Relaxed structures from a DFT study of these cases:
- tetrakis(dimethylamido)hafnium adsorbed on a full inhibitor layer of acetic acid (bound by AcOH + OH* → C2H3O2* + H2O; 3.4 per nm²) on amorphous WO3 with 4.1 OH per nm² (a model of tungsten's native oxide)
- the reaction O-H* + Hf(NMe2)4 → O-Hf(NMe2)3* + HNMe2 (Hf(NMe2)4 = tetrakis(dimethylamido)hafnium) at a full inhibitor layer of acetic acid (bound by AcOH + OH* → C2H3O2* + H2O; 3.4 per nm²) on amorphous WO3 with 4.1 OH per nm² (a model of tungsten's native oxide)
- the reaction [C2H3O2]* + Hf(NMe2)4 → NMe2* + [C2H3O2]Hf(NMe2)3 (Hf(NMe2)4 = tetrakis(dimethylamido)hafnium) at a full inhibitor layer of acetic acid (bound by AcOH + OH* → C2H3O2* + H2O; 3.4 per nm²) on amorphous WO3 with 4.1 OH per nm² (a model of tungsten's native oxide)
- tetrakis(dimethylamido)hafnium adsorbed on a full inhibitor layer of acetic acid (bound by AcOH + OH* → C2H3O2* + H2O; 3.4 per nm²), less one molecule per cell, on amorphous WO3 with 4.1 OH per nm² (a model of tungsten's native oxide)
- the reaction O-H* + Hf(NMe2)4 → O-Hf(NMe2)3* + HNMe2 (Hf(NMe2)4 = tetrakis(dimethylamido)hafnium) at a full inhibitor layer of acetic acid (bound by AcOH + OH* → C2H3O2* + H2O; 3.4 per nm²), less one molecule per cell, on amorphous WO3 with 4.1 OH per nm² (a model of tungsten's native oxide)
- the reaction Hf(NMe2)4 → HfC8H24N4(H2)* (in which the surface's O-H bond parts, with what it took from the surface in brackets; Hf(NMe2)4 = tetrakis(dimethylamido)hafnium) at a full inhibitor layer of acetic acid (bound by AcOH + OH* → C2H3O2* + H2O; 3.4 per nm²), less one molecule per cell, on amorphous WO3 with 4.1 OH per nm² (a model of tungsten's native oxide)
- the reaction [C2H3O2]* + Hf(NMe2)4 → NMe2* + [C2H3O2]Hf(NMe2)3 (Hf(NMe2)4 = tetrakis(dimethylamido)hafnium) at a full inhibitor layer of acetic acid (bound by AcOH + OH* → C2H3O2* + H2O; 3.4 per nm²), less one molecule per cell, on amorphous WO3 with 4.1 OH per nm² (a model of tungsten's native oxide)

They can include metastable forms and reference structures, such as a clean host or a free molecule. Learned potentials proposed many of the starting structures, and made any amorphous part.

A slab (C18H40HfN4O80W24), relaxed in r2SCAN+rVV10 with the first 41 atoms held:
167
Lattice="13 0 0 -6.5 11.2583 0 0 0 32.5" pbc="T T F"
O 9.265 6.312 6
O 4.03 7.802 6.834
O 5.083 1.396 6.901
O 6.802 7.093 6.996
W 8.525 6.497 7.505
O 9.619 2.319 7.848
W 5.19 7.299 7.954
O -4.59 11.031 8.09
O 8.461 4.839 8.161
O -3.351 7.589 8.39
W 5.209 1.922 8.495
O -0.436 8.037 8.541
O 4.078 3.421 8.591
O 6.772 2.964 8.651
O 0 2.267 8.779
O 4.562 5.848 8.786
O 1.914 5.646 9.039
W 8.707 3.062 9.056
O 5.324 8.605 9.173
O 6.236 0.538 9.312
O -2.498 9.727 9.434
O 3.776 1.086 9.534
O 7.17 6.813 9.628
W -1.751 8.041 9.59
W 3.143 4.679 9.686
W -3.952 10.958 9.659
O -5.116 9.355 10.006
O -2.032 6.262 10.066
O 8.383 1.628 10.191
O 9.856 3.882 10.182
O 2.038 3.284 10.321
W 0.402 2.379 10.408
O 1.269 0.734 10.642
W 6.707 8.163 10.662
O -0.513 4.042 10.75
W 7.045 0.512 11.014
O 11.819 1.503 11.228
O 2.555 7.682 11.188
O 1.342 10.29 11.179
O 3.686 5.254 11.291
O -0.996 8.367 11.286
O 5.632 9.814 11.21
W -1.912 4.962 11.405
O 5.269 7.308 11.661
O 5.374 0.237 11.768
O -3.482 10.424 11.796
O 9.269 5.763 11.973
W 5.102 11.203 12.149
O 7.772 7.945 12.218
O -0.993 6.107 12.435
W 3.57 7.025 12.395
O 7.283 1.688 12.522
O 3.436 11.021 12.644
O 10.551 3.705 12.715
O 3.21 1.682 12.785
O 0.599 2.592 12.814
W 3.899 0.142 12.986
W -0.676 8.151 13.163
W 8.771 6.819 13.314
O 1.046 8.702 13.26
O -2.678 7.685 13.418
O 3.653 8.516 13.509
O -1.316 9.696 13.637
O 6.104 11.059 13.584
O 2.277 6.25 13.755
O 7.215 5.883 13.869
O 4.595 5.838 14.029
O 5.341 0.958 14.253
W 2.403 9.781 14.335
O 1.39 11.246 14.334
W 6.891 1.825 14.357
O 6.271 3.474 14.386
O 8.859 2.666 14.549
W 0.456 2.957 14.503
O -0.763 4.308 14.494
O 11.472 1.968 14.628
W 10.279 3.725 14.573
O 9.604 5.384 14.562
O -3.623 10.775 14.569
O 2.083 3.773 14.768
O -0.496 7.304 14.858
O 8.327 8.069 14.947
W 6.043 5.428 15.235
O 3.939 10.663 15.203
W 2.932 5.41 15.319
O 0.704 1.334 15.386
W 11.935 0.404 15.611
W -4.639 9.708 15.628
O 1.861 9.064 15.78
O 6.625 10.172 16.003
O 4.427 4.616 16.072
O 6.12 6.874 16.14
O 3.566 7.2 16.094
C -1.028 7.304 16.102
H -1.27 9.444 16.063
O 7.095 1.613 16.241
H 3.6 2.108 16.505
O 10.599 3.644 16.487
O 7.264 4.561 16.484
O -1.395 6.278 16.613
O -0.198 3.404 16.84
O 1.915 5.4 16.789
C -1.033 8.64 16.758
H 9.248 6.285 16.979
H -0.019 8.857 17.099
H 5.14 9.067 17.069
O -3.884 9.59 17.147
O 11.553 0.841 17.215
H 1.977 2.313 17.195
C 7.088 0.734 17.268
C -1.335 3.612 17.263
C 3.855 7.431 17.32
H 9.21 0.591 17.361
C 3.024 2.15 17.442
O 6.107 0.086 17.525
H 3.484 9.514 17.457
H -1.721 8.656 17.595
H 5.494 2.863 17.654
C 7.865 4.818 17.669
H 7.772 6.946 17.666
C 4.282 8.808 17.682
C 8.519 6.159 17.78
H 3.124 1.162 17.915
C 8.366 0.743 18.033
O 3.804 6.559 18.216
N 3.528 3.191 18.304
H 1.279 7.334 18.329
H 8.484 1.738 18.47
O 7.876 3.984 18.541
C 4.932 2.985 18.585
C -1.674 3.768 18.698
H -0.745 6.299 18.741
H 9.009 6.25 18.747
H 4.555 8.863 18.733
H -2.507 4.455 18.816
H 1.85 11.241 18.811
Hf 2.574 4.915 18.946
H 0.941 2.116 18.974
H 10.993 2.786 19.046
H 5.356 3.823 19.133
H 5.082 2.068 19.175
H -0.795 4.071 19.26
N 1.185 6.953 19.27
C -0.262 6.853 19.539
H -0.713 7.848 19.6
C 0.92 2.443 20.011
H 2.846 8.041 19.991
N 1.211 3.863 20.136
H 1.286 8.89 20.15
H 4.787 7.015 20.18
C 1.789 7.919 20.207
H -0.075 2.207 20.411
H -0.418 6.345 20.488
H 1.644 1.837 20.578
N 3.827 5.181 20.573
H 5.849 5.745 20.794
C 4.838 6.176 20.867
H 1.689 7.534 21.222
H 3.313 3.265 21.3
C 0.803 4.317 21.447
H 5.003 3.722 21.536
C 3.971 4.099 21.535
H -0.292 4.295 21.566
H 1.157 5.331 21.646
H 4.729 6.553 21.895
H 1.213 3.671 22.237
H 3.755 4.442 22.558

A slab (C16H33HfN3O80W24), relaxed in r2SCAN+rVV10 with the first 41 atoms held:
157
Lattice="13 0 0 -6.5 11.2583 0 0 0 32.5" pbc="T T F"
O 9.265 6.312 6
O 4.03 7.802 6.834
O 5.083 1.396 6.901
O 6.802 7.093 6.996
W 8.525 6.497 7.505
O 9.619 2.319 7.848
W 5.19 7.299 7.954
O -4.59 11.031 8.09
O 8.461 4.839 8.161
O -3.351 7.589 8.39
W 5.209 1.922 8.495
O -0.436 8.037 8.541
O 4.078 3.421 8.591
O 6.772 2.964 8.651
O 0 2.267 8.779
O 4.562 5.848 8.786
O 1.914 5.646 9.039
W 8.707 3.062 9.056
O 5.324 8.605 9.173
O 6.236 0.538 9.312
O -2.498 9.727 9.434
O 3.776 1.086 9.534
O 7.17 6.813 9.628
W -1.751 8.041 9.59
W 3.143 4.679 9.686
W -3.952 10.958 9.659
O -5.116 9.355 10.006
O -2.032 6.262 10.066
O 8.383 1.628 10.191
O 9.856 3.882 10.182
O 2.038 3.284 10.321
W 0.402 2.379 10.408
O 1.269 0.734 10.642
W 6.707 8.163 10.662
O -0.513 4.042 10.75
W 7.045 0.512 11.014
O 11.819 1.503 11.228
O 2.555 7.682 11.188
O 1.342 10.29 11.179
O 3.686 5.254 11.291
O -0.996 8.367 11.286
O 5.623 9.809 11.192
W -1.922 4.958 11.412
O 5.272 7.295 11.65
O 5.375 0.223 11.759
O -3.479 10.42 11.772
O 9.258 5.745 11.984
W 5.102 11.197 12.14
O 7.754 7.914 12.223
O -1.006 6.107 12.438
W 3.576 7.038 12.385
O 7.273 1.691 12.525
O 3.437 11.017 12.631
O 10.54 3.7 12.714
O 3.209 1.666 12.789
O 0.606 2.583 12.777
W 3.898 0.124 12.98
W -0.68 8.146 13.18
W 8.763 6.798 13.334
O 1.041 8.712 13.25
O -2.696 7.681 13.407
O 3.664 8.513 13.497
O -1.326 9.691 13.642
O 6.107 11.016 13.565
O 2.242 6.268 13.676
O 7.224 5.846 13.939
O 4.577 5.789 14.045
O 5.34 0.934 14.237
O 7.907 0.011 14.33
W 2.399 9.793 14.32
W 6.876 1.823 14.372
O 6.223 3.462 14.417
O -0.745 4.299 14.438
W 0.481 2.947 14.476
O -3.637 10.721 14.529
O 11.48 1.952 14.595
O 8.859 2.687 14.588
W 10.304 3.717 14.589
O 9.633 5.379 14.572
O 2.115 3.771 14.698
O -0.51 7.331 14.88
O 8.312 8.037 14.952
W 2.867 5.455 15.247
O 3.947 10.652 15.191
O 0.722 1.297 15.308
W 6.01 5.421 15.272
W 11.954 0.388 15.586
W -4.636 9.68 15.629
O 1.839 9.082 15.753
H 2.984 1.464 16.028
O 6.635 10.158 16.018
O 6.099 6.89 16.129
O 3.532 7.234 16.051
O 7.048 1.601 16.244
O 4.319 4.671 16.198
C -0.994 7.308 16.162
H -1.111 9.46 16.203
H 4.443 2.33 16.518
O 10.71 3.644 16.495
O 7.149 4.53 16.555
O 1.812 5.481 16.647
O -1.382 6.28 16.645
O -0.071 3.37 16.671
C 3.593 1.759 16.891
C -0.92 8.616 16.863
H 9.066 6.358 16.991
H 9.272 0.501 17.12
O -3.84 9.552 17.123
O 11.593 0.865 17.181
C -1.162 3.627 17.182
H 0.101 8.74 17.226
C 7.184 0.748 17.297
H 3.991 0.845 17.347
C 3.819 7.444 17.288
H 3.456 9.544 17.318
H 5.15 9.06 17.353
O 6.254 0.091 17.675
C 7.845 4.762 17.7
H -1.607 8.627 17.703
C 4.155 8.823 17.729
H 1.159 1.222 17.824
N 2.82 2.532 17.841
C 8.422 6.135 17.844
C 8.547 0.774 17.886
H 7.626 6.879 17.855
O 3.863 6.532 18.141
H 8.776 1.794 18.195
Hf 3.178 4.475 18.321
C 1.858 1.692 18.527
O 7.997 3.875 18.499
C -1.322 3.868 18.634
H 8.609 0.088 18.727
H 0.963 6.617 18.654
H -1.955 4.74 18.789
H 8.997 6.189 18.764
H 4.163 8.866 18.815
H 2.366 0.885 19.076
H 11.166 3.002 19.061
H -0.343 3.998 19.091
H 4.904 1.996 19.218
H 1.264 2.272 19.236
N 4.728 4.055 19.606
N 1.798 5.02 19.734
C 1.023 6.244 19.677
H 6.381 2.768 19.829
C 5.286 2.75 19.902
H -0.005 6.088 20.034
H 4.881 6.043 20.285
H 1.466 7.028 20.31
H 6.385 5.101 20.388
C 5.292 5.055 20.492
H 5.033 2.444 20.93
H 2.382 3.535 21.102
C 1.752 4.425 21.054
H 0.726 4.132 21.327
H 5.082 4.809 21.544
H 2.101 5.128 21.825

A slab (C16H33HfN3O80W24, net moment 0.8 μB), relaxed in r2SCAN+rVV10 with the first 41 atoms held:
157
Lattice="13 0 0 -6.5 11.2583 0 0 0 32.5" pbc="T T F"
O 9.265 6.312 6
O 4.03 7.802 6.834
O 5.083 1.396 6.901
O 6.802 7.093 6.996
W 8.525 6.497 7.505
O 9.619 2.319 7.848
W 5.19 7.299 7.954
O -4.59 11.031 8.09
O 8.461 4.839 8.161
O -3.351 7.589 8.39
W 5.209 1.922 8.495
O -0.436 8.037 8.541
O 4.078 3.421 8.591
O 6.772 2.964 8.651
O 0 2.267 8.779
O 4.562 5.848 8.786
O 1.914 5.646 9.039
W 8.707 3.062 9.056
O 5.324 8.605 9.173
O 6.236 0.538 9.312
O -2.498 9.727 9.434
O 3.776 1.086 9.534
O 7.17 6.813 9.628
W -1.751 8.041 9.59
W 3.143 4.679 9.686
W -3.952 10.958 9.659
O -5.116 9.355 10.006
O -2.032 6.262 10.066
O 8.383 1.628 10.191
O 9.856 3.882 10.182
O 2.038 3.284 10.321
W 0.402 2.379 10.408
O 1.269 0.734 10.642
W 6.707 8.163 10.662
O -0.513 4.042 10.75
W 7.045 0.512 11.014
O 11.819 1.503 11.228
O 2.555 7.682 11.188
O 1.342 10.29 11.179
O 3.686 5.254 11.291
O -0.996 8.367 11.286
O 5.623 9.808 11.194
W -1.918 4.957 11.406
O 5.272 7.293 11.652
O 5.375 0.226 11.763
O -3.481 10.414 11.777
O 9.255 5.743 11.985
W 5.102 11.197 12.138
O 7.75 7.913 12.229
O -1.006 6.108 12.439
W 3.577 7.029 12.376
O 7.275 1.689 12.532
O 3.437 11.014 12.631
O 10.537 3.7 12.716
O 3.209 1.658 12.803
O 0.607 2.579 12.784
W 3.9 0.115 12.982
W -0.679 8.14 13.176
O 1.043 8.703 13.249
W 8.764 6.798 13.332
O -2.7 7.682 13.406
O 3.664 8.504 13.5
O -1.322 9.686 13.64
O 6.106 11.019 13.567
O 2.247 6.262 13.684
O 7.221 5.842 13.943
O 4.578 5.774 14.058
O 5.344 0.927 14.247
O 7.909 0.001 14.333
W 2.403 9.782 14.319
W 6.882 1.81 14.376
O 6.23 3.452 14.432
O -0.743 4.296 14.44
W 0.482 2.942 14.481
O -3.631 10.71 14.536
O 11.482 1.951 14.602
O 8.864 2.681 14.592
W 10.305 3.716 14.582
O 9.634 5.379 14.576
O 2.12 3.766 14.703
O -0.512 7.323 14.877
O 8.313 8.028 14.962
W 2.878 5.444 15.242
O 3.946 10.647 15.193
O 0.725 1.293 15.314
W 6.021 5.404 15.279
W 11.954 0.383 15.585
W -4.636 9.673 15.632
O 1.843 9.067 15.751
H 3.004 1.445 16.042
O 6.632 10.149 16.013
O 6.103 6.868 16.148
O 3.539 7.222 16.058
O 4.326 4.653 16.205
C -0.969 7.306 16.167
H -1.125 9.46 16.174
O 7.056 1.59 16.252
H 4.46 2.306 16.55
O 10.709 3.651 16.497
O 7.176 4.522 16.558
O -0.072 3.365 16.676
O 1.835 5.459 16.664
O -1.308 6.274 16.678
C -0.93 8.627 16.848
C 3.603 1.738 16.912
H 9.162 6.281 16.948
H 9.29 0.525 17.148
O -3.852 9.551 17.134
O 11.599 0.855 17.184
C -1.165 3.626 17.183
H 0.082 8.774 17.226
C 7.198 0.754 17.314
C 3.825 7.432 17.293
H 5.146 9.057 17.343
H 3.448 9.528 17.328
H 3.99 0.825 17.378
O 6.273 0.093 17.702
C 7.86 4.773 17.703
H -1.629 8.637 17.678
C 4.157 8.813 17.732
H 1.168 1.197 17.81
N 2.817 2.518 17.848
C 8.495 6.124 17.797
H 7.731 6.9 17.758
C 8.559 0.8 17.907
O 3.87 6.52 18.148
H 8.777 1.826 18.206
Hf 3.149 4.47 18.29
C 1.843 1.684 18.525
O 7.956 3.917 18.546
C -1.323 3.856 18.638
H 9.056 6.197 18.725
H 1.015 6.662 18.696
H 8.625 0.125 18.757
H -2.014 4.678 18.811
H 4.178 8.856 18.817
H 2.342 0.891 19.102
H 11.24 2.95 19.067
H -0.349 4.048 19.081
H 4.921 2.016 19.196
H 1.224 2.271 19.206
N 4.712 4.065 19.614
N 1.799 5.013 19.734
C 1.054 6.256 19.708
C 5.276 2.763 19.902
H 6.371 2.796 19.863
H 0.018 6.112 20.047
H 4.837 6.048 20.302
H 6.352 5.119 20.409
H 1.508 7.008 20.37
C 5.258 5.064 20.506
H 4.997 2.439 20.918
H 2.325 3.459 21.046
C 1.724 4.37 21.028
H 0.687 4.103 21.286
H 5.047 4.805 21.555
H 2.093 5.032 21.826

A slab (C10H16O80W24), relaxed in r2SCAN+rVV10 with the first 41 atoms held:
130
Lattice="13 0 0 -6.5 11.2583 0 0 0 27.5" pbc="T T F"
O 9.265 6.312 6
O 4.03 7.802 6.834
O 5.083 1.396 6.901
O 6.802 7.093 6.995
W 8.525 6.497 7.505
O 9.619 2.319 7.848
W 5.19 7.299 7.954
O -4.59 11.031 8.09
O 8.461 4.839 8.161
O -3.351 7.589 8.39
W 5.209 1.922 8.495
O -0.436 8.037 8.541
O 4.078 3.421 8.591
O 6.772 2.964 8.651
O 0 2.267 8.779
O 4.562 5.848 8.786
O 1.914 5.646 9.039
W 8.707 3.062 9.056
O 5.324 8.605 9.173
O 6.236 0.538 9.312
O -2.498 9.727 9.434
O 3.776 1.086 9.534
O 7.17 6.813 9.628
W -1.751 8.041 9.59
W 3.143 4.679 9.686
W -3.952 10.958 9.659
O -5.116 9.355 10.006
O -2.032 6.262 10.066
O 8.383 1.628 10.191
O 9.856 3.882 10.182
O 2.038 3.284 10.321
W 0.402 2.379 10.407
O 1.269 0.734 10.642
W 6.707 8.163 10.662
O -0.513 4.042 10.75
W 7.045 0.512 11.014
O 11.819 1.503 11.228
O 2.555 7.682 11.188
O 1.342 10.29 11.179
O 3.686 5.254 11.291
O -0.996 8.367 11.286
O 5.704 9.823 11.317
W -1.938 4.933 11.448
O 5.264 7.302 11.639
O 5.384 0.158 11.748
O -3.485 10.366 11.772
O 9.259 5.768 12.004
O 7.747 7.869 12.208
W 5.118 11.229 12.212
W 3.572 7.037 12.375
O 3.232 1.671 12.525
O 7.229 1.697 12.496
O -1.01 6.108 12.459
O 3.467 10.962 12.683
O 0.578 2.735 12.848
O 10.597 3.739 12.765
W 3.87 0.155 12.932
W -0.722 8.138 13.136
O 0.996 8.639 13.293
W 8.77 6.796 13.385
O 2.303 5.999 13.456
O -2.684 7.681 13.466
O 3.562 8.42 13.599
O -1.346 9.674 13.648
O 6.073 11.223 13.686
O 4.611 5.814 14.024
O 7.25 5.876 14.06
O 5.283 0.948 14.2
W 6.806 1.88 14.329
O 1.396 11.239 14.328
O 2.639 3.388 14.408
O 6.125 3.485 14.359
W 2.343 9.744 14.443
O 8.642 2.829 14.454
W 0.718 3.144 14.542
O -3.744 10.926 14.491
O 9.656 5.419 14.551
W 10.18 3.684 14.697
O 10.917 1.78 14.79
O -0.88 4.028 14.758
O -0.456 7.151 14.865
O 8.249 8.181 14.886
W 2.974 5.136 14.999
W 5.986 5.486 15.363
O 3.887 10.444 15.36
O 0.437 1.684 15.525
W -4.699 9.82 15.591
W 11.72 0.442 15.712
O 1.229 4.719 15.702
O 1.648 9.032 15.821
O 4.377 4.556 16.043
C -0.57 7.284 16.13
H -1.34 9.27 16.107
O 6.626 10.365 16.061
O 7.042 1.617 16.207
O 2.836 6.639 16.189
O 5.871 6.964 16.194
H 0.444 5.641 16.345
O 10.19 3.775 16.57
O 6.963 4.548 16.698
C -1.303 8.392 16.744
O -0.081 6.394 16.892
H -2.316 8.023 16.928
C 6.793 0.64 17.131
O -3.864 9.714 17.06
O 5.72 0.107 17.189
O 11.382 0.869 17.319
H 8.825 0.101 17.441
O -3.075 5.848 17.375
H 4.083 8.524 17.385
C 3 6.689 17.543
C -2.691 4.731 17.563
H -0.877 8.648 17.71
H 5.1 2.948 17.796
C 6.974 3.959 17.924
C 7.958 0.404 18.031
C 3.357 8.05 18.043
H 2.456 8.666 18.042
O 2.857 5.707 18.223
H 8.229 1.342 18.52
C 5.631 3.613 18.478
O 8.019 3.744 18.479
H -0.941 4.069 18.519
H 5.011 4.504 18.58
C -2.001 4.192 18.762
H 1.215 10.901 18.767
H 10.601 3.21 19.008
H 3.742 7.967 19.056
H 5.767 3.137 19.445
H -2.105 4.884 19.592

A slab (C18H40HfN4O80W24), relaxed in r2SCAN+rVV10 with the first 41 atoms held:
167
Lattice="13 0 0 -6.5 11.2583 0 0 0 32.5" pbc="T T F"
O 9.265 6.312 6
O 4.03 7.802 6.834
O 5.083 1.396 6.901
O 6.802 7.093 6.996
W 8.525 6.497 7.505
O 9.619 2.319 7.848
W 5.19 7.299 7.954
O -4.59 11.031 8.09
O 8.461 4.839 8.161
O -3.351 7.589 8.39
W 5.209 1.922 8.495
O -0.436 8.037 8.541
O 4.078 3.421 8.591
O 6.772 2.964 8.651
O 0 2.267 8.779
O 4.562 5.848 8.786
O 1.914 5.646 9.039
W 8.707 3.062 9.056
O 5.324 8.605 9.173
O 6.236 0.538 9.312
O -2.498 9.727 9.434
O 3.776 1.086 9.534
O 7.17 6.813 9.628
W -1.751 8.041 9.59
W 3.143 4.679 9.686
W -3.952 10.958 9.659
O -5.116 9.355 10.006
O -2.032 6.262 10.066
O 8.383 1.628 10.191
O 9.856 3.882 10.182
O 2.038 3.284 10.321
W 0.402 2.379 10.408
O 1.269 0.734 10.642
W 6.707 8.163 10.662
O -0.513 4.042 10.75
W 7.045 0.512 11.014
O 11.819 1.503 11.228
O 2.555 7.682 11.188
O 1.342 10.29 11.179
O 3.686 5.254 11.291
O -0.996 8.367 11.286
O 5.715 9.822 11.299
W -1.929 4.943 11.429
O 5.271 7.309 11.649
O 5.392 0.156 11.762
O -3.48 10.368 11.786
O 9.266 5.737 12.026
O 7.769 7.887 12.209
W 5.123 11.223 12.191
O -1 6.098 12.444
W 3.574 7.024 12.37
O 3.229 1.669 12.543
O 7.183 1.774 12.471
O 3.471 10.942 12.641
O 0.583 2.706 12.839
O 10.607 3.736 12.798
W 3.878 0.155 12.941
W -0.733 8.136 13.151
O 1.004 8.637 13.252
W 8.759 6.798 13.368
O 2.261 6.017 13.475
O -2.677 7.675 13.454
O 3.561 8.393 13.605
O -1.335 9.68 13.672
O 6.065 11.214 13.677
O 4.565 5.724 13.946
O 7.282 5.868 14.021
O 5.282 1 14.203
O 1.388 11.239 14.179
W 6.824 1.89 14.322
O 8.671 2.842 14.429
O 2.631 3.423 14.439
W 2.291 9.73 14.375
W 0.732 3.105 14.53
O -3.731 10.934 14.512
O 6.184 3.5 14.58
O 9.697 5.431 14.628
W 10.208 3.696 14.661
O 10.931 1.781 14.798
O -0.844 4.016 14.777
O -0.422 7.148 14.825
O -4.702 8.177 14.917
W 2.979 5.188 14.997
O 3.856 10.434 15.311
W 5.977 5.619 15.367
O 0.46 1.64 15.497
W -4.699 9.83 15.597
W 11.689 0.389 15.672
O 1.246 4.648 15.799
O 1.584 9.111 15.79
O 5.837 7.24 15.86
O 6.604 10.327 16.025
O 4.373 4.707 16.101
O 2.728 6.699 16.145
C -0.736 7.128 16.094
H -1.579 9.09 16.135
O 7.184 1.428 16.152
H 0.571 5.353 16.226
H -2.697 7.726 16.348
O 10.166 3.673 16.625
C -1.707 8.116 16.599
O -0.259 6.267 16.837
O -0.755 11.134 16.89
C 6.802 0.433 17.002
N 6.912 5.021 16.952
H 8.019 6.816 17.102
O -3.921 9.749 17.102
H 5.921 3.19 17.21
H -0.352 3.336 17.173
O 11.367 0.795 17.297
H 4.266 8.359 17.372
C 2.851 6.77 17.511
H 8.813 0.113 17.645
C 6.599 3.847 17.744
C 7.722 5.969 17.714
H -1.638 8.212 17.679
C 10.622 3.538 17.844
H 2.638 8.85 17.81
H 7.516 3.316 18.008
C 3.396 8.083 17.968
C 7.813 0.203 18.075
C -0.912 3.504 18.081
H 8.614 5.45 18.07
O 2.548 5.847 18.216
H -0.611 4.458 18.518
H 7.165 6.324 18.589
H 1.052 10.575 18.647
H 7.837 1.067 18.746
H 6.11 4.183 18.665
H -0.71 2.717 18.805
O 9.811 3.478 18.774
H 3.646 8.018 19.024
H -1.281 6.403 19.432
H 4.505 11.055 19.618
H -3.004 6.028 19.653
H 0.101 0.964 20.153
C -2.055 6.155 20.176
C 10.603 0.223 20.548
H 9.518 0.284 20.457
H 5.551 2.576 20.546
N 11.171 1.528 20.816
O 8.131 2.236 20.811
H -2.157 7.031 20.834
N -1.721 4.969 20.932
C -0.397 1.433 21.015
C 7.501 3.326 20.992
O 8.157 4.409 21.042
H 0.368 5.309 21.048
Hf 10.115 3.272 21.057
H 5.588 4.293 21.07
H 0.05 2.42 21.159
C 6.021 3.305 21.205
H 4.336 10.775 21.36
C -0.509 5.165 21.699
H -0.154 0.823 21.898
H 5.837 2.979 22.232
H -0.318 4.309 22.35
H -0.585 6.056 22.341
N 10.123 3.226 23.123
H 9.755 5.286 23.264
H 10.457 1.174 23.362
C 9.88 4.416 23.909
C 10.274 2.064 23.966
H 8.974 4.314 24.525
H 9.376 1.889 24.578
H -2.286 4.617 24.6
H 11.115 2.183 24.668
